Relaxed structures from a DFT study of an adlayer of CHC on Ru/Si-terminated CsCl-type RuSi(110)

They can include metastable forms and reference structures, such as a clean host or a free molecule. Learned potentials proposed many of the starting structures, and made any amorphous part.

A slab (C2HRu32Si32), relaxed in rev-vdW-DF2 with the first 32 atoms held:
67
Lattice="10.1525 0 0 -3.3842 9.5719 0 0 0 25" pbc="T T F"
Ru 0.846 1.196 6
Si 3.384 1.196 6
Ru 5.922 1.196 6
Si 8.46 1.196 6
Si 0 3.59 6
Ru 2.538 3.59 6
Si 5.076 3.59 6
Ru 7.614 3.59 6
Ru -0.846 5.982 6
Si 1.692 5.982 6
Ru 4.23 5.982 6
Si 6.768 5.982 6
Si -1.692 8.375 6
Ru 0.846 8.375 6
Si 3.384 8.375 6
Ru 5.922 8.375 6
Si 0 0 8.072
Ru 2.538 0 8.072
Si 5.076 0 8.072
Ru 7.614 0 8.072
Ru -0.846 2.393 8.072
Si 1.692 2.393 8.072
Ru 4.23 2.393 8.072
Si 6.768 2.393 8.072
Si -1.692 4.786 8.072
Ru 0.846 4.786 8.072
Si 3.384 4.786 8.072
Ru 5.922 4.786 8.072
Ru -2.538 7.179 8.072
Si 0 7.179 8.072
Ru 2.538 7.179 8.072
Si 5.076 7.179 8.072
Ru 0.866 1.179 10.08
Ru 5.915 1.216 10.149
Ru 2.529 3.586 10.092
Ru 7.593 3.59 10.149
Ru -0.854 5.981 10.085
Ru 4.23 5.992 10.092
Ru 0.845 8.383 10.085
Ru 5.946 8.362 10.079
Si 3.377 1.188 10.177
Si 8.497 1.171 10.167
Si 0.004 3.593 10.164
Si 5.071 3.593 10.175
Si 1.679 5.992 10.182
Si 6.774 5.992 10.177
Si -1.69 8.374 10.181
Si 3.382 8.37 10.164
Ru 2.558 0 12.128
Ru -0.756 2.386 12.109
Ru 0.802 4.792 12.126
Ru -2.532 7.16 12.128
Ru 2.518 7.219 12.126
Ru 4.267 9.489 12.109
Ru 4.172 2.518 12.183
Ru 5.785 4.799 12.183
Si 3.272 4.865 12.211
Si 0 7.179 12.237
Si -3.373 9.564 12.244
Si 5.088 0.054 12.266
Si 7.016 2.218 12.306
Si 1.719 2.42 12.337
Si 8.413 4.757 12.266
Si 5.06 7.145 12.337
C 5.887 3.017 13.463
C 4.878 3.729 13.939
H 4.465 4.021 14.9

A slab (C2HRu32Si32), relaxed in rev-vdW-DF2 with the first 32 atoms held:
67
Lattice="10.1525 0 0 -3.3842 9.5719 0 0 0 25" pbc="T T F"
Ru 0.846 1.196 6
Si 3.384 1.196 6
Ru 5.922 1.196 6
Si 8.46 1.196 6
Si 0 3.59 6
Ru 2.538 3.59 6
Si 5.076 3.59 6
Ru 7.614 3.59 6
Ru -0.846 5.982 6
Si 1.692 5.982 6
Ru 4.23 5.982 6
Si 6.768 5.982 6
Si -1.692 8.375 6
Ru 0.846 8.375 6
Si 3.384 8.375 6
Ru 5.922 8.375 6
Si 0 0 8.072
Ru 2.538 0 8.072
Si 5.076 0 8.072
Ru 7.614 0 8.072
Ru -0.846 2.393 8.072
Si 1.692 2.393 8.072
Ru 4.23 2.393 8.072
Si 6.768 2.393 8.072
Si -1.692 4.786 8.072
Ru 0.846 4.786 8.072
Si 3.384 4.786 8.072
Ru 5.922 4.786 8.072
Ru -2.538 7.179 8.072
Si 0 7.179 8.072
Ru 2.538 7.179 8.072
Si 5.076 7.179 8.072
Ru 0.818 1.223 10.133
Ru 5.929 1.192 10.104
Si 0.02 3.611 10.148
Ru 2.55 3.589 10.085
Ru 7.629 3.597 10.098
Ru -0.821 5.98 10.076
Ru 4.232 5.993 10.079
Ru 0.863 8.373 10.091
Si 3.38 1.193 10.172
Si 8.448 1.203 10.195
Si 5.067 3.588 10.181
Si 1.698 5.982 10.172
Si 6.769 5.97 10.159
Si -1.665 8.356 10.171
Si 3.383 8.384 10.197
Ru 5.929 8.401 10.15
Ru 4.197 2.369 12.133
Ru 0.862 4.763 12.111
Ru 5.89 4.807 12.121
Ru 7.642 7.09 12.108
Ru 2.548 7.16 12.127
Ru -0.828 9.565 12.117
Ru 7.58 0.085 12.202
Ru 9.202 2.446 12.209
Si 6.672 2.456 12.215
Si 5.056 7.175 12.199
Si 1.653 2.358 12.261
Si 3.374 4.751 12.254
Si 8.439 4.774 12.331
Si -0.006 7.166 12.255
Si 1.707 9.55 12.301
Si -3.249 9.376 12.355
C 9.104 1.197 13.646
C 5.707 9.482 13.975
H 5.68 8.88 14.88

A slab (C4H2Ru32Si32), relaxed in rev-vdW-DF2 with the first 32 atoms held:
70
Lattice="10.1525 0 0 -3.3842 9.5719 0 0 0 25" pbc="T T F"
Ru 0.846 1.196 6
Si 3.384 1.196 6
Ru 5.922 1.196 6
Si 8.46 1.196 6
Si 0 3.59 6
Ru 2.538 3.59 6
Si 5.076 3.59 6
Ru 7.614 3.59 6
Ru -0.846 5.982 6
Si 1.692 5.982 6
Ru 4.23 5.982 6
Si 6.768 5.982 6
Si -1.692 8.375 6
Ru 0.846 8.375 6
Si 3.384 8.375 6
Ru 5.922 8.375 6
Si 0 0 8.072
Ru 2.538 0 8.072
Si 5.076 0 8.072
Ru 7.614 0 8.072
Ru -0.846 2.393 8.072
Si 1.692 2.393 8.072
Ru 4.23 2.393 8.072
Si 6.768 2.393 8.072
Si -1.692 4.786 8.072
Ru 0.846 4.786 8.072
Si 3.384 4.786 8.072
Ru 5.922 4.786 8.072
Ru -2.538 7.179 8.072
Si 0 7.179 8.072
Ru 2.538 7.179 8.072
Si 5.076 7.179 8.072
Ru 0.859 1.181 10.088
Ru 5.917 1.22 10.136
Ru 2.538 3.59 10.091
Ru -0.841 5.959 10.136
Ru 4.217 5.997 10.088
Ru 0.846 8.375 10.078
Ru 5.922 8.375 10.066
Si 3.39 1.178 10.181
Si 8.491 1.155 10.17
Si 0.004 3.582 10.164
Si 5.072 3.597 10.164
Ru 7.614 3.59 10.212
Si 1.686 6.001 10.181
Si 6.738 6.024 10.17
Si -1.685 8.381 10.157
Si 3.377 8.37 10.157
Ru 2.505 7.219 12.125
Ru -2.546 7.268 12.112
Ru -0.813 9.532 12.125
Ru 4.238 9.483 12.112
Si 1.809 2.322 12.22
Ru -0.666 2.356 12.176
Ru 4.225 2.522 12.181
Ru 0.851 4.657 12.181
Ru 5.742 4.823 12.176
Si 3.267 4.857 12.221
Si 0.004 0.006 12.33
Si 5.083 0.059 12.263
Si 7.041 2.212 12.262
Si 8.188 4.967 12.262
Si -0.007 7.12 12.263
Si 5.073 7.173 12.33
C 5.976 3.064 13.453
C -0.9 4.115 13.453
C 0.187 3.566 13.966
C 4.889 3.613 13.965
H 0.575 3.269 14.935
H 4.501 3.91 14.935

A slab (C4H2Ru32Si32), relaxed in rev-vdW-DF2 with the first 32 atoms held:
70
Lattice="10.1525 0 0 -3.3842 9.5719 0 0 0 25" pbc="T T F"
Ru 0.846 1.196 6
Si 3.384 1.196 6
Ru 5.922 1.196 6
Si 8.46 1.196 6
Si 0 3.59 6
Ru 2.538 3.59 6
Si 5.076 3.59 6
Ru 7.614 3.59 6
Ru -0.846 5.982 6
Si 1.692 5.982 6
Ru 4.23 5.982 6
Si 6.768 5.982 6
Si -1.692 8.375 6
Ru 0.846 8.375 6
Si 3.384 8.375 6
Ru 5.922 8.375 6
Si 0 0 8.072
Ru 2.538 0 8.072
Si 5.076 0 8.072
Ru 7.614 0 8.072
Ru -0.846 2.393 8.072
Si 1.692 2.393 8.072
Ru 4.23 2.393 8.072
Si 6.768 2.393 8.072
Si -1.692 4.786 8.072
Ru 0.846 4.786 8.072
Si 3.384 4.786 8.072
Ru 5.922 4.786 8.072
Ru -2.538 7.179 8.072
Si 0 7.179 8.072
Ru 2.538 7.179 8.072
Si 5.076 7.179 8.072
Ru 0.844 1.18 10.134
Ru 5.919 1.192 10.094
Ru 2.545 3.571 10.075
Ru 7.606 3.609 10.13
Ru -0.848 5.966 10.134
Ru 4.226 5.978 10.094
Ru 0.853 8.357 10.076
Ru 5.914 8.395 10.13
Si 3.393 1.201 10.162
Si 8.457 1.192 10.156
Si 0.044 3.588 10.173
Si 5.06 3.599 10.179
Si 1.701 5.987 10.162
Si 6.764 5.978 10.156
Si -1.649 8.374 10.173
Si 3.368 8.385 10.179
Ru 2.644 0.007 12.123
Ru 9.224 2.345 12.147
Ru 4.214 2.401 12.124
Ru 0.952 4.793 12.123
Ru 7.532 7.131 12.148
Ru 2.522 7.186 12.124
Ru 7.572 0.143 12.193
Si 6.684 2.514 12.181
Ru 5.88 4.928 12.193
Si 4.992 7.3 12.181
Si 5.122 0.03 12.322
Si 1.673 2.378 12.256
Si -1.439 4.661 12.347
Si 3.43 4.817 12.322
Si -0.019 7.164 12.256
Si -3.131 9.448 12.347
C 9.253 0.6 13.539
C 7.562 5.385 13.538
C 8.313 1.439 13.943
C 6.622 6.224 13.944
H 7.865 1.768 14.876
H 6.172 6.551 14.876

A slab (C4H2Ru32Si32), relaxed in rev-vdW-DF2 with the first 32 atoms held:
70
Lattice="10.1525 0 0 -3.3842 9.5719 0 0 0 25" pbc="T T F"
Ru 0.846 1.196 6
Si 3.384 1.196 6
Ru 5.922 1.196 6
Si 8.46 1.196 6
Si 0 3.59 6
Ru 2.538 3.59 6
Si 5.076 3.59 6
Ru 7.614 3.59 6
Ru -0.846 5.982 6
Si 1.692 5.982 6
Ru 4.23 5.982 6
Si 6.768 5.982 6
Si -1.692 8.375 6
Ru 0.846 8.375 6
Si 3.384 8.375 6
Ru 5.922 8.375 6
Si 0 0 8.072
Ru 2.538 0 8.072
Si 5.076 0 8.072
Ru 7.614 0 8.072
Ru -0.846 2.393 8.072
Si 1.692 2.393 8.072
Ru 4.23 2.393 8.072
Si 6.768 2.393 8.072
Si -1.692 4.786 8.072
Ru 0.846 4.786 8.072
Si 3.384 4.786 8.072
Ru 5.922 4.786 8.072
Ru -2.538 7.179 8.072
Si 0 7.179 8.072
Ru 2.538 7.179 8.072
Si 5.076 7.179 8.072
Ru 0.89 1.183 10.134
Ru 5.929 1.21 10.079
Si 8.454 1.187 10.137
Ru 2.566 3.553 10.134
Ru 7.587 3.626 10.135
Ru -0.89 5.996 10.135
Si 1.699 5.993 10.137
Ru 4.224 5.97 10.079
Ru 0.836 8.365 10.079
Ru 5.933 8.386 10.079
Si 3.396 1.189 10.169
Si 0 3.59 10.154
Si 5.077 3.59 10.226
Si 6.757 5.991 10.17
Si -1.692 8.376 10.226
Si 3.385 8.376 10.181
Ru 7.639 0.035 12.121
Ru 9.255 2.319 12.088
Ru 0.899 4.861 12.086
Ru 2.514 7.145 12.121
Ru 4.295 2.239 12.185
Ru 5.859 4.942 12.186
Ru 7.448 7.189 12.185
Si 4.964 7.26 12.198
Si 1.806 9.493 12.197
Ru -0.677 9.565 12.186
Si 0.051 0.003 12.297
Si 6.754 2.442 12.297
Si 1.485 2.541 12.283
Si -1.484 4.639 12.286
Si 3.4 4.739 12.297
Si -0.05 7.178 12.297
C 2.567 1.777 13.511
C 7.589 5.407 13.511
C 3.566 1.072 13.993
C 6.589 6.112 13.994
H 3.989 0.775 14.948
H 6.169 6.412 14.948

A slab (C4H2Ru32Si32), relaxed in rev-vdW-DF2 with the first 32 atoms held:
70
Lattice="10.1525 0 0 -3.3842 9.5719 0 0 0 25" pbc="T T F"
Ru 0.846 1.196 6
Si 3.384 1.196 6
Ru 5.922 1.196 6
Si 8.46 1.196 6
Si 0 3.59 6
Ru 2.538 3.59 6
Si 5.076 3.59 6
Ru 7.614 3.59 6
Ru -0.846 5.982 6
Si 1.692 5.982 6
Ru 4.23 5.982 6
Si 6.768 5.982 6
Si -1.692 8.375 6
Ru 0.846 8.375 6
Si 3.384 8.375 6
Ru 5.922 8.375 6
Si 0 0 8.072
Ru 2.538 0 8.072
Si 5.076 0 8.072
Ru 7.614 0 8.072
Ru -0.846 2.393 8.072
Si 1.692 2.393 8.072
Ru 4.23 2.393 8.072
Si 6.768 2.393 8.072
Si -1.692 4.786 8.072
Ru 0.846 4.786 8.072
Si 3.384 4.786 8.072
Ru 5.922 4.786 8.072
Ru -2.538 7.179 8.072
Si 0 7.179 8.072
Ru 2.538 7.179 8.072
Si 5.076 7.179 8.072
Ru 0.816 1.218 10.074
Si 3.354 1.228 10.148
Ru 5.939 1.164 10.132
Ru 2.518 3.6 10.08
Ru 7.624 3.583 10.078
Ru -0.81 5.977 10.132
Si 1.69 5.98 10.147
Ru 4.218 5.991 10.141
Si -1.732 8.394 10.148
Si 3.386 8.378 10.147
Ru 5.905 8.391 10.08
Si 8.469 1.208 10.166
Si -0.008 3.578 10.166
Si 5.095 3.575 10.156
Si 6.788 5.969 10.156
Ru 0.881 8.351 10.24
Ru 2.422 0.082 12.109
Ru 4.228 2.421 12.095
Ru 9.287 2.406 12.125
Ru 6.002 4.729 12.121
Ru 7.587 7.172 12.095
Si 6.757 2.314 12.24
Si -1.621 4.823 12.24
Ru 0.999 4.805 12.161
Ru 4.263 9.421 12.161
Si 4.828 0.148 12.331
Si 1.719 2.448 12.284
Si 3.528 4.712 12.257
Si 5.194 7.068 12.257
Si -0.222 7.363 12.331
Si 6.725 9.528 12.283
Ru 2.728 7.044 12.391
C 0.891 6.529 13.479
C 2.601 8.948 13.479
C 1.824 5.71 13.954
C 3.685 8.341 13.954
H 2.231 5.403 14.915
H 4.109 8.06 14.915

A slab (C8H4Ru32Si32), relaxed in rev-vdW-DF2 with the first 32 atoms held:
76
Lattice="10.1525 0 0 -3.3842 9.5719 0 0 0 25" pbc="T T F"
Ru 0.846 1.196 6
Si 3.384 1.196 6
Ru 5.922 1.196 6
Si 8.46 1.196 6
Si 0 3.59 6
Ru 2.538 3.59 6
Si 5.076 3.59 6
Ru 7.614 3.59 6
Ru -0.846 5.982 6
Si 1.692 5.982 6
Ru 4.23 5.982 6
Si 6.768 5.982 6
Si -1.692 8.375 6
Ru 0.846 8.375 6
Si 3.384 8.375 6
Ru 5.922 8.375 6
Si 0 0 8.072
Ru 2.538 0 8.072
Si 5.076 0 8.072
Ru 7.614 0 8.072
Ru -0.846 2.393 8.072
Si 1.692 2.393 8.072
Ru 4.23 2.393 8.072
Si 6.768 2.393 8.072
Si -1.692 4.786 8.072
Ru 0.846 4.786 8.072
Si 3.384 4.786 8.072
Ru 5.922 4.786 8.072
Ru -2.538 7.179 8.072
Si 0 7.179 8.072
Ru 2.538 7.179 8.072
Si 5.076 7.179 8.072
Ru 0.862 1.203 10.124
Si 3.381 1.189 10.146
Ru 5.93 1.197 10.101
Si 8.453 1.202 10.132
Ru 7.617 3.582 10.1
Ru -0.857 5.991 10.085
Si 6.774 5.988 10.146
Ru 0.834 8.383 10.084
Ru 5.921 8.358 10.125
Si -0.022 3.602 10.174
Ru 2.531 3.599 10.194
Si 5.104 3.57 10.164
Si 1.685 5.988 10.156
Ru 4.219 5.986 10.194
Si -1.687 8.372 10.193
Si 3.365 8.392 10.174
Ru 9.265 2.276 12.15
Ru 2.653 0.052 12.182
Ru 7.711 0.078 12.15
Ru 4.249 2.241 12.165
Si 3.649 4.599 12.238
Si -1.616 4.699 12.192
Ru 6.072 4.818 12.165
Ru 0.794 4.957 12.178
Ru 7.604 7.054 12.182
Ru 2.36 7.172 12.178
Si -0.122 7.265 12.245
Si -3.279 9.498 12.168
Si 1.799 9.53 12.193
Si 1.459 2.591 12.277
Si 4.811 7.333 12.279
Si 6.608 2.505 12.443
C 2.541 1.841 13.517
C 2.55 5.376 13.454
C 5.88 6.561 13.518
C 7.694 1.738 13.67
C 8.759 0.988 13.928
C 3.527 1.088 13.97
C 6.919 5.883 13.97
C 1.562 6.074 13.982
H 9.272 0.626 14.815
H 3.961 0.787 14.918
H 7.348 5.574 14.917
H 1.179 6.346 14.961

A slab (C8H4Ru32Si32), relaxed in rev-vdW-DF2 with the first 32 atoms held:
76
Lattice="10.1525 0 0 -3.3842 9.5719 0 0 0 25" pbc="T T F"
Ru 0.846 1.196 6
Si 3.384 1.196 6
Ru 5.922 1.196 6
Si 8.46 1.196 6
Si 0 3.59 6
Ru 2.538 3.59 6
Si 5.076 3.59 6
Ru 7.614 3.59 6
Ru -0.846 5.982 6
Si 1.692 5.982 6
Ru 4.23 5.982 6
Si 6.768 5.982 6
Si -1.692 8.375 6
Ru 0.846 8.375 6
Si 3.384 8.375 6
Ru 5.922 8.375 6
Si 0 0 8.072
Ru 2.538 0 8.072
Si 5.076 0 8.072
Ru 7.614 0 8.072
Ru -0.846 2.393 8.072
Si 1.692 2.393 8.072
Ru 4.23 2.393 8.072
Si 6.768 2.393 8.072
Si -1.692 4.786 8.072
Ru 0.846 4.786 8.072
Si 3.384 4.786 8.072
Ru 5.922 4.786 8.072
Ru -2.538 7.179 8.072
Si 0 7.179 8.072
Ru 2.538 7.179 8.072
Si 5.076 7.179 8.072
Ru 0.875 1.196 10.123
Si 3.381 1.184 10.143
Ru 5.951 1.197 10.124
Si 8.457 1.185 10.143
Ru -0.875 5.982 10.124
Si 1.695 5.995 10.143
Ru 4.201 5.982 10.123
Si 6.771 5.994 10.143
Ru 0.846 8.375 10.082
Ru 5.922 8.375 10.082
Si 0 3.59 10.16
Ru 2.538 3.589 10.175
Si 5.076 3.589 10.16
Ru 7.614 3.589 10.174
Si -1.692 8.375 10.193
Si 3.384 8.376 10.193
Ru 9.306 2.245 12.15
Ru 5.922 4.934 12.149
Ru 2.676 0.023 12.179
Ru 7.754 0.025 12.18
Ru 4.228 2.243 12.152
Ru 0.848 4.936 12.151
Si -0.127 7.23 12.203
Ru 2.399 7.156 12.179
Si 4.95 7.231 12.203
Ru 7.475 7.154 12.18
Si -3.259 9.52 12.203
Si 1.818 9.521 12.203
Si 1.498 2.56 12.289
Si 6.573 2.559 12.29
Si -1.497 4.62 12.29
Si 3.578 4.619 12.289
C 2.561 1.798 13.542
C 7.641 1.802 13.541
C 2.515 5.381 13.542
C 7.587 5.377 13.541
C 3.567 1.05 13.964
C 8.649 1.057 13.962
C 1.509 6.128 13.964
C 6.579 6.122 13.962
H 4.015 0.75 14.906
H 9.099 0.757 14.903
H 1.061 6.428 14.906
H 6.129 6.42 14.903

A slab (C8H4Ru32Si32), relaxed in rev-vdW-DF2 with the first 32 atoms held:
76
Lattice="10.1525 0 0 -3.3842 9.5719 0 0 0 25" pbc="T T F"
Ru 0.846 1.196 6
Si 3.384 1.196 6
Ru 5.922 1.196 6
Si 8.46 1.196 6
Si 0 3.59 6
Ru 2.538 3.59 6
Si 5.076 3.59 6
Ru 7.614 3.59 6
Ru -0.846 5.982 6
Si 1.692 5.982 6
Ru 4.23 5.982 6
Si 6.768 5.982 6
Si -1.692 8.375 6
Ru 0.846 8.375 6
Si 3.384 8.375 6
Ru 5.922 8.375 6
Si 0 0 8.072
Ru 2.538 0 8.072
Si 5.076 0 8.072
Ru 7.614 0 8.072
Ru -0.846 2.393 8.072
Si 1.692 2.393 8.072
Ru 4.23 2.393 8.072
Si 6.768 2.393 8.072
Si -1.692 4.786 8.072
Ru 0.846 4.786 8.072
Si 3.384 4.786 8.072
Ru 5.922 4.786 8.072
Ru -2.538 7.179 8.072
Si 0 7.179 8.072
Ru 2.538 7.179 8.072
Si 5.076 7.179 8.072
Ru 0.847 1.207 10.118
Si 3.38 1.2 10.142
Ru 5.923 1.207 10.118
Si 8.456 1.2 10.142
Ru 2.528 3.585 10.118
Ru 7.604 3.585 10.118
Ru -0.846 5.993 10.117
Si 1.688 5.986 10.142
Ru 4.231 5.993 10.118
Si 6.764 5.986 10.142
Ru 0.836 8.371 10.118
Ru 5.912 8.371 10.118
Si -0.007 3.594 10.184
Si 5.07 3.594 10.184
Si -1.698 8.38 10.184
Si 3.378 8.38 10.184
Ru 2.631 0.076 12.165
Ru 7.707 0.076 12.165
Ru 4.19 2.281 12.165
Ru 9.266 2.28 12.165
Si -1.601 4.721 12.16
Si 3.476 4.722 12.16
Ru 0.938 4.862 12.164
Ru 6.015 4.862 12.165
Ru 2.498 7.066 12.165
Ru 7.574 7.066 12.165
Si -3.293 9.507 12.16
Si 1.784 9.507 12.16
Si 1.477 2.546 12.373
Si 6.553 2.546 12.375
Si -0.215 7.331 12.376
Si 4.861 7.331 12.375
C 2.549 1.786 13.612
C 7.627 1.786 13.613
C 0.859 6.571 13.614
C 5.935 6.572 13.613
C 3.593 1.05 13.953
C 8.671 1.048 13.952
C 1.903 5.833 13.952
C 6.979 5.834 13.952
H 4.081 0.704 14.86
H 9.159 0.703 14.859
H 2.391 5.487 14.858
H 7.466 5.489 14.859

A slab (C10H5Ru32Si32), relaxed in rev-vdW-DF2 with the first 32 atoms held:
79
Lattice="10.1525 0 0 -3.3842 9.5719 0 0 0 25" pbc="T T F"
Ru 0.846 1.196 6
Si 3.384 1.196 6
Ru 5.922 1.196 6
Si 8.46 1.196 6
Si 0 3.59 6
Ru 2.538 3.59 6
Si 5.076 3.59 6
Ru 7.614 3.59 6
Ru -0.846 5.982 6
Si 1.692 5.982 6
Ru 4.23 5.982 6
Si 6.768 5.982 6
Si -1.692 8.375 6
Ru 0.846 8.375 6
Si 3.384 8.375 6
Ru 5.922 8.375 6
Si 0 0 8.072
Ru 2.538 0 8.072
Si 5.076 0 8.072
Ru 7.614 0 8.072
Ru -0.846 2.393 8.072
Si 1.692 2.393 8.072
Ru 4.23 2.393 8.072
Si 6.768 2.393 8.072
Si -1.692 4.786 8.072
Ru 0.846 4.786 8.072
Si 3.384 4.786 8.072
Ru 5.922 4.786 8.072
Ru -2.538 7.179 8.072
Si 0 7.179 8.072
Ru 2.538 7.179 8.072
Si 5.076 7.179 8.072
Ru 0.856 1.191 10.085
Si 3.364 1.21 10.128
Si 8.476 1.207 10.135
Si 0.025 3.572 10.118
Ru 2.546 3.582 10.085
Si 1.688 5.964 10.135
Ru 4.205 5.995 10.096
Si 6.765 5.985 10.127
Ru 5.902 8.395 10.096
Ru 5.966 1.179 10.204
Si 5.054 3.601 10.166
Ru 7.595 3.599 10.16
Ru -0.862 5.997 10.16
Ru 0.877 8.339 10.205
Si -1.71 8.392 10.166
Si 3.39 8.371 10.228
Ru -0.81 2.322 12.114
Ru 0.925 4.776 12.115
Si 4.977 7.249 12.14
Ru 2.593 0.101 12.171
Si 5.004 0.051 12.209
Ru 4.153 2.307 12.171
Si -1.469 4.628 12.214
Si 3.465 4.648 12.177
Ru 5.887 4.951 12.15
Ru 7.447 7.157 12.15
Si -3.228 9.542 12.177
Ru 7.92 0.128 12.301
Si 6.529 2.606 12.267
Ru 2.52 6.848 12.301
Si -0.281 7.333 12.267
Si 1.508 2.523 12.488
C 2.781 8.802 13.298
C 7.659 1.979 13.525
C 7.623 5.378 13.473
C 0.688 6.478 13.525
C 2.584 1.761 13.712
C 3.847 8.049 13.655
C 3.651 1.007 13.949
C 8.722 1.312 13.953
C 1.671 5.698 13.954
C 6.619 6.088 13.957
H 4.219 7.786 14.649
H 4.173 0.637 14.827
H 9.197 1.034 14.889
H 2.091 5.342 14.889
H 6.23 6.362 14.933

A slab (C10H5Ru32Si32), relaxed in rev-vdW-DF2 with the first 32 atoms held:
79
Lattice="10.1525 0 0 -3.3842 9.5719 0 0 0 25" pbc="T T F"
Ru 0.846 1.196 6
Si 3.384 1.196 6
Ru 5.922 1.196 6
Si 8.46 1.196 6
Si 0 3.59 6
Ru 2.538 3.59 6
Si 5.076 3.59 6
Ru 7.614 3.59 6
Ru -0.846 5.982 6
Si 1.692 5.982 6
Ru 4.23 5.982 6
Si 6.768 5.982 6
Si -1.692 8.375 6
Ru 0.846 8.375 6
Si 3.384 8.375 6
Ru 5.922 8.375 6
Si 0 0 8.072
Ru 2.538 0 8.072
Si 5.076 0 8.072
Ru 7.614 0 8.072
Ru -0.846 2.393 8.072
Si 1.692 2.393 8.072
Ru 4.23 2.393 8.072
Si 6.768 2.393 8.072
Si -1.692 4.786 8.072
Ru 0.846 4.786 8.072
Si 3.384 4.786 8.072
Ru 5.922 4.786 8.072
Ru -2.538 7.179 8.072
Si 0 7.179 8.072
Ru 2.538 7.179 8.072
Si 5.076 7.179 8.072
Ru 0.81 1.214 10.135
Si 3.399 1.187 10.123
Si 8.452 1.195 10.089
Si 0 3.59 10.109
Ru 2.509 3.618 10.135
Si 1.691 5.991 10.089
Ru 4.238 5.982 10.098
Si 6.744 6 10.117
Si 3.401 8.364 10.12
Ru 5.926 8.369 10.098
Ru 5.923 1.201 10.17
Si 5.068 3.601 10.157
Ru 7.66 3.554 10.225
Ru -0.798 5.952 10.226
Si -1.706 8.379 10.157
Ru 0.842 8.373 10.171
Ru 7.778 0.076 12.109
Ru 2.521 6.999 12.11
Ru 2.541 0.119 12.151
Si 1.735 2.364 12.247
Ru 4.12 2.352 12.151
Si 3.504 4.72 12.185
Ru 5.967 4.89 12.158
Ru 7.532 7.103 12.159
Si 1.952 9.389 12.205
Si -3.281 9.482 12.185
Si 6.524 2.564 12.281
Si 8.352 4.862 12.262
Si 4.885 7.315 12.305
Si -0.242 7.354 12.281
Ru -0.703 2.305 12.367
Ru 0.976 4.68 12.368
C 4.26 0.579 13.454
C 7.624 1.766 13.478
C -0.766 4.131 13.539
C 0.876 6.58 13.478
C 5.883 6.609 13.623
C 8.596 0.952 13.905
C 0.28 3.391 13.947
C 1.967 5.936 13.905
C 6.934 5.866 13.945
C 3.251 1.292 13.951
H 9.027 0.639 14.853
H 2.889 1.548 14.943
H 0.704 3.09 14.902
H 7.422 5.519 14.85
H 2.405 5.634 14.853

A slab (C10H5Ru32Si32), relaxed in rev-vdW-DF2 with the first 32 atoms held:
79
Lattice="10.1525 0 0 -3.3842 9.5719 0 0 0 25" pbc="T T F"
Ru 0.846 1.196 6
Si 3.384 1.196 6
Ru 5.922 1.196 6
Si 8.46 1.196 6
Si 0 3.59 6
Ru 2.538 3.59 6
Si 5.076 3.59 6
Ru 7.614 3.59 6
Ru -0.846 5.982 6
Si 1.692 5.982 6
Ru 4.23 5.982 6
Si 6.768 5.982 6
Si -1.692 8.375 6
Ru 0.846 8.375 6
Si 3.384 8.375 6
Ru 5.922 8.375 6
Si 0 0 8.072
Ru 2.538 0 8.072
Si 5.076 0 8.072
Ru 7.614 0 8.072
Ru -0.846 2.393 8.072
Si 1.692 2.393 8.072
Ru 4.23 2.393 8.072
Si 6.768 2.393 8.072
Si -1.692 4.786 8.072
Ru 0.846 4.786 8.072
Si 3.384 4.786 8.072
Ru 5.922 4.786 8.072
Ru -2.538 7.179 8.072
Si 0 7.179 8.072
Ru 2.538 7.179 8.072
Si 5.076 7.179 8.072
Ru 0.873 1.186 10.099
Si 3.376 1.192 10.128
Ru 5.958 1.179 10.133
Si 8.465 1.216 10.123
Si 0.004 3.593 10.109
Ru 7.611 3.586 10.141
Ru -0.874 5.986 10.108
Si 1.678 5.979 10.136
Si 6.781 5.983 10.122
Ru 0.845 8.368 10.106
Ru 5.9 8.385 10.145
Ru 2.562 3.582 10.154
Si 5.087 3.575 10.153
Ru 4.168 6.009 10.194
Si -1.695 8.376 10.184
Si 3.381 8.377 10.23
Ru -0.795 2.326 12.092
Ru 0.828 4.856 12.099
Ru 5.96 4.884 12.133
Si 1.76 9.538 12.135
Ru 2.64 0.057 12.17
Ru 4.247 2.238 12.151
Si 5.131 7.135 12.234
Ru 7.517 7.12 12.179
Si -0.188 7.234 12.194
Si -3.253 9.523 12.194
Ru 7.818 0.203 12.266
Si 1.531 2.544 12.285
Si 6.61 2.548 12.313
Si -1.5 4.633 12.299
Si 3.597 4.597 12.271
Ru 2.203 7.074 12.293
C 3.941 7.897 13.324
C 2.476 5.237 13.532
C 2.583 1.824 13.566
C 7.778 1.973 13.576
C 7.598 5.362 13.574
C 2.943 8.787 13.586
C 8.83 1.22 13.919
C 1.396 5.884 13.947
C 6.546 6.083 13.941
C 3.58 1.045 13.955
H 2.627 9.137 14.575
H 9.326 0.929 14.842
H 4.017 0.742 14.901
H 0.914 6.16 14.881
H 6.062 6.385 14.865
